Relaxed structures: Fm-3m Al(100) on I4/mmm HfH2(101)

6 cells of Al(100) on 5 of HfH2(101), with [01-1] along [10-1]; the film is strained by +2.2% and −1.9% in the plane and +0.0% along its normal. The learned potential PET-MAD placed the film on the substrate, for up to three pairs of terminations. DFT then relaxed up to 6 Å on each side of the interface, with the rest of the substrate held and the rest of the film rigid, and the same atoms of each slab alone.

The interface (Al36H40Hf20), relaxed in r2SCAN+rVV10:
96
Lattice="-4.6813 2.9256 0 -6.9117 -5.8513 0 0 0 34.56" pbc="T T F"
H -5.922 -4.435 6.534
H -7.349 -1.51 6.534
H -4.094 -1.51 6.534
H -5.52 1.416 6.534
H -2.265 1.416 6.534
Hf -7.522 -3.441 7.346
Hf -4.267 -3.441 7.346
Hf -5.694 -0.515 7.346
Hf -2.439 -0.515 7.346
Hf -3.865 2.41 7.346
H -9.168 -2.415 8.032
H -5.913 -2.415 8.032
H -7.34 0.511 8.032
H -4.085 0.511 8.032
H -0.83 0.511 8.032
H -7.753 -3.295 9.363
H -4.498 -3.295 9.363
H -5.925 -0.37 9.363
H -2.67 -0.369 9.363
H -4.096 2.556 9.363
Hf -9.382 -2.277 10.098
Hf -6.128 -2.277 10.098
Hf -2.873 -2.277 10.098
Hf -4.299 0.648 10.098
Hf -1.044 0.648 10.098
H -6.324 -4.187 10.768
H -7.75 -1.261 10.768
H -4.495 -1.261 10.768
H -5.922 1.664 10.768
H -2.667 1.664 10.768
H -8.143 -5.079 12.124
H -3.064 -2.154 12.127
H -9.569 -2.147 12.128
H -6.31 -2.145 12.125
H -4.482 0.785 12.128
Hf -9.77 -4.049 12.82
Hf -6.538 -4.041 12.803
Hf -7.948 -1.13 12.819
Hf -4.7 -1.113 12.808
Hf -1.454 -1.125 12.807
H -4.871 -3.05 13.467
H -11.38 -3.047 13.464
H -8.124 -3.048 13.535
H -6.298 -0.119 13.509
H -3.045 -0.124 13.512
H -9.822 -3.997 14.827
H -6.605 -3.994 14.834
H -8.014 -1.097 14.825
H -4.76 -1.055 14.829
H -1.528 -1.086 14.828
Hf -11.447 -3.005 15.533
Hf -4.934 -2.994 15.538
Hf -6.387 -0.069 15.627
Hf -3.122 -0.053 15.634
Hf -8.202 -2.993 15.698
H -8.35 -4.941 16.069
H -9.825 -1.981 16.096
H -6.52 -2.006 16.068
H -3.309 -1.991 16.085
H -4.73 0.946 16.083
Al -10.024 -3.66 18.023
Al -8.411 -1.087 18.021
Al -7.607 -5.016 18.102
Al -6.148 -2.684 18.107
Al -2.169 -1.54 18.064
Al -4.657 -0.305 18.067
Al -5.671 -4.598 20.028
Al -8.045 -3.111 20.036
Al -4.125 -2.12 20.028
Al -6.528 -0.726 20.036
Al -2.617 0.333 20.031
Al -4.984 1.702 20.033
Al -7.626 -5.072 22.04
Al -6.102 -2.635 22.04
Al -2.227 -1.66 22.046
Al -4.575 -0.204 22.046
Al -9.957 -3.619 22.061
Al -8.426 -1.172 22.06
Al -5.684 -4.592 24.035
Al -8.025 -3.129 24.035
Al -4.161 -2.154 24.035
Al -6.501 -0.691 24.035
Al -2.637 0.284 24.035
Al -4.978 1.747 24.035
Al -7.616 -5.078 26.044
Al -9.956 -3.615 26.044
Al -6.092 -2.64 26.044
Al -2.228 -1.665 26.044
Al -8.433 -1.177 26.044
Al -4.568 -0.202 26.044
Al -5.683 -4.592 28.072
Al -8.024 -3.129 28.072
Al -4.159 -2.154 28.072
Al -6.5 -0.691 28.072
Al -2.636 0.284 28.072
Al -4.976 1.747 28.072

The strained slab of Fm-3m Al(100) alone (Al36), relaxed in r2SCAN+rVV10:
36
Lattice="-4.6813 2.9256 0 -6.9117 -5.8513 0 0 0 24" pbc="T T F"
Al -7.646 -5.062 7.017
Al -9.986 -3.599 7.017
Al -6.122 -2.624 7.017
Al -2.258 -1.649 7.017
Al -8.462 -1.161 7.017
Al -4.598 -0.186 7.017
Al -5.713 -4.575 8.988
Al -8.054 -3.112 8.988
Al -4.19 -2.136 8.987
Al -6.53 -0.674 8.987
Al -2.666 0.302 8.988
Al -5.007 1.764 8.988
Al -7.646 -5.062 11.007
Al -9.986 -3.6 11.007
Al -6.122 -2.624 11.007
Al -2.258 -1.649 11.007
Al -8.463 -1.162 11.007
Al -4.598 -0.186 11.007
Al -5.714 -4.575 13.008
Al -8.055 -3.112 13.008
Al -4.19 -2.137 13.008
Al -6.531 -0.674 13.008
Al -2.667 0.301 13.008
Al -5.007 1.764 13.008
Al -7.645 -5.061 15.017
Al -9.986 -3.598 15.017
Al -6.122 -2.623 15.017
Al -2.257 -1.648 15.017
Al -8.462 -1.16 15.017
Al -4.598 -0.185 15.017
Al -5.713 -4.575 17.045
Al -8.053 -3.112 17.045
Al -4.189 -2.137 17.045
Al -6.53 -0.674 17.045
Al -2.665 0.301 17.045
Al -5.006 1.764 17.045
